Relaxed structures from a DFT study of the aqueous cleavage of the Ge-Si bond of GeH(GeH3)(SiH3)-SiH3 (a cluster model of SiGe) by F⁻; 3 further explicit waters

They can include metastable forms and fragments. Learned potentials proposed many of the starting structures.

The reactants' complex (1 F, 2 Ge, 16 H, 3 O and 2 Si atoms, charge -1, singlet), relaxed in B3LYP-D4 in a continuum of water:
24
pbc="F F F"
Si 1.455 -1.659 -0.872
Ge 0.896 0.627 -0.458
Ge 0.844 1.101 1.936
Si 2.509 2.05 -1.503
F -2.924 -1.178 0.314
O -2.83 1.348 0.902
O -2.108 -1.419 -2.132
O -1.53 -2.418 2.107
H 0.523 -2.585 -0.181
H 1.428 -1.951 -2.329
H 2.832 -1.917 -0.371
H -0.491 0.945 -1.064
H 0.314 2.527 2.195
H -0.054 0.106 2.699
H 2.271 1 2.515
H 2.552 1.819 -2.972
H 3.86 1.773 -0.947
H 2.188 3.482 -1.263
H -2.021 1.671 0.479
H -2.859 0.377 0.671
H -1.557 -0.637 -2.285
H -2.414 -1.324 -1.186
H -2.062 -1.937 1.411
H -0.82 -1.8 2.335

The products' complex (1 F, 2 Ge, 16 H, 3 O and 2 Si atoms, charge -1, singlet), relaxed in B3LYP-D4 in a continuum of water:
24
pbc="F F F"
Si -1.603 -0.097 1.152
Ge -0.566 1.266 -0.506
Ge 0.869 0.225 -2.173
Si 2.204 -2.002 0.998
F -2.236 0.229 -1.696
O 0.74 2.248 0.528
O -0.469 3.449 2.615
O -2.011 -2.239 -2.376
H -0.938 0.044 2.479
H -1.534 -1.529 0.767
H -3.032 0.276 1.326
H -1.314 2.537 -0.944
H 0.361 0.485 -3.607
H 2.322 0.748 -2.075
H 0.919 -1.306 -1.966
H 1.061 -2.891 0.684
H 2.75 -2.35 2.334
H 3.263 -2.166 -0.027
H 1.42 1.646 0.869
H 1.744 -0.592 1.01
H -0.008 2.992 1.859
H -0.791 2.728 3.175
H -1.063 -2.425 -2.319
H -2.09 -1.277 -2.105

An intermediate (1 F, 2 Ge, 16 H, 3 O and 2 Si atoms, charge -1, singlet), relaxed in B3LYP-D4 in a continuum of water:
24
pbc="F F F"
Si 1.306 -2.78 -1.491
Ge 0.17 -0.732 -0.993
Ge 1.466 1.327 -0.804
Si 0.849 -1.277 2.412
F -0.755 -0.422 -2.603
O -1.332 1.261 2.671
O -2.724 1.457 -2.019
O -1.816 2.63 0.338
H 2.748 -2.624 -1.181
H 0.745 -3.891 -0.682
H 1.155 -3.108 -2.934
H -1.055 -0.843 -0.068
H 0.974 2.339 -1.857
H 1.321 1.937 0.601
H 2.952 1.012 -1.063
H 1.274 -1.171 0.926
H 0.346 -2.715 2.297
H 2.252 -1.626 2.908
H -2.148 0.865 3.016
H -0.669 0.509 2.674
H -2.38 1.829 -1.176
H -2.056 0.796 -2.286
H -1.618 2.097 1.147
H -1.004 3.13 0.167

An intermediate (1 F, 2 Ge, 16 H, 3 O and 2 Si atoms, charge -1, singlet), relaxed in B3LYP-D4 in a continuum of water:
24
pbc="F F F"
Si -0.035 2.088 -0.81
Ge -1.591 0.724 0.39
Ge -1.291 -1.598 1.075
Si 2.12 -1.09 -0.995
F -2.697 0.356 -1.134
O -1.499 -1.125 -3.079
O -0.317 1.39 2.393
O 2.099 0.253 2.067
H 0.365 1.421 -2.071
H -0.748 3.349 -1.162
H 1.161 2.437 -0.01
H -2.682 1.486 1.166
H -2.619 -2.074 1.709
H -0.999 -2.484 -0.148
H -0.171 -1.757 2.115
H 2.754 -2.481 -1.082
H 3.018 -0.425 -2.04
H 0.957 -1.385 -1.941
H -0.599 -1.246 -2.725
H -1.953 -0.595 -2.389
H -0.728 0.996 3.177
H 0.588 0.975 2.333
H 2.799 0.923 2.022
H 2.07 -0.14 1.138
